Relaxed surfaces of GaV3O9 (C2/c)

Miller indices refer to the conventional cell with roughly a = 14.3 Å, b = 7.1 Å, c = 10.2 Å, beta = 126.0°. A slab's termination, or an adsorbate's site, needn't be the most stable one. Unless it was free, the lattice is the bulk crystal's, which may come from another functional.

A (100) slab with H2O added as an adsorbate (4 Ga, 2 H, 37 O and 12 V atoms), relaxed in RPBE with the first 37 atoms held:
55
Lattice="7.1038 0 0 0 10.3077 0 0 0 26.2373" pbc="T T F"
O 0.715 0.047 6.233
O 6.128 5.326 6.234
O 7.07 2.999 7.072
Ga 0.956 1.542 7.295
O 6.984 7.93 7.31
V 6.202 4.446 7.551
V 0.768 9.216 7.582
O 2.707 1.781 7.794
O 4.401 6.756 7.967
O 2.43 8.827 7.968
O 4.576 3.813 8.138
O 0.166 0.212 8.86
O 7.056 5.192 8.932
V 3.451 7.63 8.921
V 3.707 2.563 8.96
O 4.794 1.374 9.727
O 2.309 6.528 9.727
O 2.785 3.244 10.159
O 4.319 8.398 10.159
V 6.373 0.804 10.351
V 0.731 5.958 10.351
O 0.236 2.067 10.878
O 6.868 7.221 10.878
O 0.941 4.817 11.568
O 6.163 9.971 11.568
Ga 1.776 3.024 11.869
Ga 5.328 8.178 11.869
O 2.611 1.23 12.17
O 4.493 6.384 12.17
O 3.316 3.981 12.859
O 3.788 9.134 12.859
V 2.821 0.09 13.386
V 4.282 5.243 13.386
O 0.767 2.804 13.579
O 6.337 7.957 13.579
O 5.861 4.673 14.01
O 1.242 9.827 14.01
O 3.597 0.923 14.745
V 6.969 3.513 14.825
V 0.196 8.62 14.758
O 3.495 5.917 14.855
O 1.048 7.299 15.546
O 5.969 2.254 15.715
O 0.785 4.33 15.866
O 3.538 8.444 15.977
V 2.739 6.923 16.062
O 6.414 9.318 16.068
V 4.332 1.806 16.169
O 3.5 3.09 16.612
Ga 4.82 9.3 16.992
O 4.343 0.649 17.546
O 2.979 6.407 17.602
H 4.19 7.248 18.269
H 5.763 7.452 18.532
O 4.923 7.941 18.479

A (100) slab with H2O added as an adsorbate (4 Ga, 2 H, 37 O and 12 V atoms), relaxed in RPBE with the first 37 atoms held:
55
Lattice="7.1038 0 0 0 10.3077 0 0 0 26.2373" pbc="T T F"
O 0.715 0.047 6.233
O 6.128 5.326 6.234
O 7.07 2.999 7.072
Ga 0.956 1.542 7.295
O 6.984 7.93 7.31
V 6.202 4.446 7.551
V 0.768 9.216 7.582
O 2.707 1.781 7.794
O 4.401 6.756 7.967
O 2.43 8.827 7.968
O 4.576 3.813 8.138
O 0.166 0.212 8.86
O 7.056 5.192 8.932
V 3.451 7.63 8.921
V 3.707 2.563 8.96
O 4.794 1.374 9.727
O 2.309 6.528 9.727
O 2.785 3.244 10.159
O 4.319 8.398 10.159
V 6.373 0.804 10.351
V 0.731 5.958 10.351
O 0.236 2.067 10.878
O 6.868 7.221 10.878
O 0.941 4.817 11.568
O 6.163 9.971 11.568
Ga 1.776 3.024 11.869
Ga 5.328 8.178 11.869
O 2.611 1.23 12.17
O 4.493 6.384 12.17
O 3.316 3.981 12.859
O 3.788 9.134 12.859
V 2.821 0.09 13.386
V 4.282 5.243 13.386
O 0.767 2.804 13.579
O 6.337 7.957 13.579
O 5.861 4.673 14.01
O 1.242 9.827 14.01
O 3.599 0.923 14.748
V 6.972 3.517 14.826
V 0.196 8.62 14.759
O 3.496 5.894 14.867
O 1.067 7.304 15.527
O 5.967 2.262 15.72
O 0.794 4.332 15.859
O 3.567 8.433 15.938
V 2.75 6.925 16.057
O 6.417 9.316 16.072
V 4.329 1.818 16.167
O 3.493 3.1 16.605
Ga 4.814 9.315 16.972
O 4.34 0.661 17.549
O 2.982 6.45 17.616
H 4.08 7.334 18.306
O 4.794 8.054 18.54
H 4.507 8.484 19.364

A (100) slab with H2O added as an adsorbate (4 Ga, 2 H, 37 O and 12 V atoms), relaxed in RPBE with the first 37 atoms held:
55
Lattice="7.1038 0 0 0 10.3077 0 0 0 26.2373" pbc="T T F"
O 0.715 0.047 6.233
O 6.128 5.326 6.234
O 7.07 2.999 7.072
Ga 0.956 1.542 7.295
O 6.984 7.93 7.31
V 6.202 4.446 7.551
V 0.768 9.216 7.582
O 2.707 1.781 7.794
O 4.401 6.756 7.967
O 2.43 8.827 7.968
O 4.576 3.813 8.138
O 0.166 0.212 8.86
O 7.056 5.192 8.932
V 3.451 7.63 8.921
V 3.707 2.563 8.96
O 4.794 1.374 9.727
O 2.309 6.528 9.727
O 2.785 3.244 10.159
O 4.319 8.398 10.159
V 6.373 0.804 10.351
V 0.731 5.958 10.351
O 0.236 2.067 10.878
O 6.868 7.221 10.878
O 0.941 4.817 11.568
O 6.163 9.971 11.568
Ga 1.776 3.024 11.869
Ga 5.328 8.178 11.869
O 2.611 1.23 12.17
O 4.493 6.384 12.17
O 3.316 3.981 12.859
O 3.788 9.134 12.859
V 2.821 0.09 13.386
V 4.282 5.243 13.386
O 0.767 2.804 13.579
O 6.337 7.957 13.579
O 5.861 4.673 14.01
O 1.242 9.827 14.01
O 3.621 0.763 14.795
V 7.017 3.565 14.811
O 3.486 6.078 14.78
V 0.142 8.692 14.767
O 1.047 7.462 15.668
O 0.994 4.292 15.789
O 6.24 9.578 15.832
O 5.933 2.532 15.894
V 2.747 7.005 16.108
Ga 4.466 10.074 16.13
O 3.583 8.471 16.398
H 2.523 3.54 16.516
O 3.292 3.631 17.141
V 4.912 2.531 17.33
H 3.202 4.602 17.451
O 2.825 6.124 17.48
O 4.474 0.883 17.638
O 5.667 3.14 18.591

A (100) slab with NH3 added as an adsorbate (4 Ga, 3 H, 1 N, 36 O and 12 V atoms), relaxed in RPBE with the first 37 atoms held:
56
Lattice="7.1038 0 0 0 10.3077 0 0 0 26.2373" pbc="T T F"
O 0.715 0.047 6.233
O 6.128 5.326 6.234
O 7.07 2.999 7.072
Ga 0.956 1.542 7.295
O 6.984 7.93 7.31
V 6.202 4.446 7.551
V 0.768 9.216 7.582
O 2.707 1.781 7.794
O 4.401 6.756 7.967
O 2.43 8.827 7.968
O 4.576 3.813 8.138
O 0.166 0.212 8.86
O 7.056 5.192 8.932
V 3.451 7.63 8.921
V 3.707 2.563 8.96
O 4.794 1.374 9.727
O 2.309 6.528 9.727
O 2.785 3.244 10.159
O 4.319 8.398 10.159
V 6.373 0.804 10.351
V 0.731 5.958 10.351
O 0.236 2.067 10.878
O 6.868 7.221 10.878
O 0.941 4.817 11.568
O 6.163 9.971 11.568
Ga 1.776 3.024 11.869
Ga 5.328 8.178 11.869
O 2.611 1.23 12.17
O 4.493 6.384 12.17
O 3.316 3.981 12.859
O 3.788 9.134 12.859
V 2.821 0.09 13.386
V 4.282 5.243 13.386
O 0.767 2.804 13.579
O 6.337 7.957 13.579
O 5.861 4.673 14.01
O 1.242 9.827 14.01
O 3.592 0.91 14.761
V 6.963 3.509 14.823
V 0.196 8.625 14.754
O 3.489 5.904 14.856
O 1.031 7.307 15.565
O 5.957 2.255 15.719
O 0.773 4.323 15.871
O 6.406 9.361 16.031
V 2.716 6.887 16.083
O 3.546 8.401 16.052
V 4.331 1.783 16.184
O 3.489 3.056 16.642
Ga 4.846 9.273 17.013
O 4.364 0.628 17.57
O 2.876 6.315 17.598
H 6.054 7.423 18.403
H 4.4 7.222 18.454
N 5.168 7.921 18.527
H 5.161 8.327 19.465

A (100) slab (4 Ga, 36 O and 12 V atoms), relaxed in RPBE with the first 37 atoms held:
52
Lattice="7.1038 0 0 0 10.3077 0 0 0 26.2373" pbc="T T F"
O 0.715 0.047 6.233
O 6.128 5.326 6.234
O 7.07 2.999 7.072
Ga 0.956 1.542 7.295
O 6.984 7.93 7.31
V 6.202 4.446 7.551
V 0.768 9.216 7.582
O 2.707 1.781 7.794
O 4.401 6.756 7.967
O 2.43 8.827 7.968
O 4.576 3.813 8.138
O 0.166 0.212 8.86
O 7.056 5.192 8.932
V 3.451 7.63 8.921
V 3.707 2.563 8.96
O 4.794 1.374 9.727
O 2.309 6.528 9.727
O 2.785 3.244 10.159
O 4.319 8.398 10.159
V 6.373 0.804 10.351
V 0.731 5.958 10.351
O 0.236 2.067 10.878
O 6.868 7.221 10.878
O 0.941 4.817 11.568
O 6.163 9.971 11.568
Ga 1.776 3.024 11.869
Ga 5.328 8.178 11.869
O 2.611 1.23 12.17
O 4.493 6.384 12.17
O 3.316 3.981 12.859
O 3.788 9.134 12.859
V 2.821 0.09 13.386
V 4.282 5.243 13.386
O 0.767 2.804 13.579
O 6.337 7.957 13.579
O 5.861 4.673 14.01
O 1.242 9.827 14.01
V 7.002 3.57 14.817
O 3.506 6.013 14.805
V 0.155 8.638 14.778
O 3.719 0.681 14.876
O 1.026 7.389 15.598
O 5.98 2.373 15.768
O 0.846 4.442 15.773
O 6.26 9.421 15.944
V 4.317 1.986 16.153
V 2.652 6.757 16.187
O 3.429 3.272 16.421
Ga 4.511 9.66 16.447
O 3.52 8.204 16.67
O 4.264 0.85 17.505
O 2.576 5.874 17.501
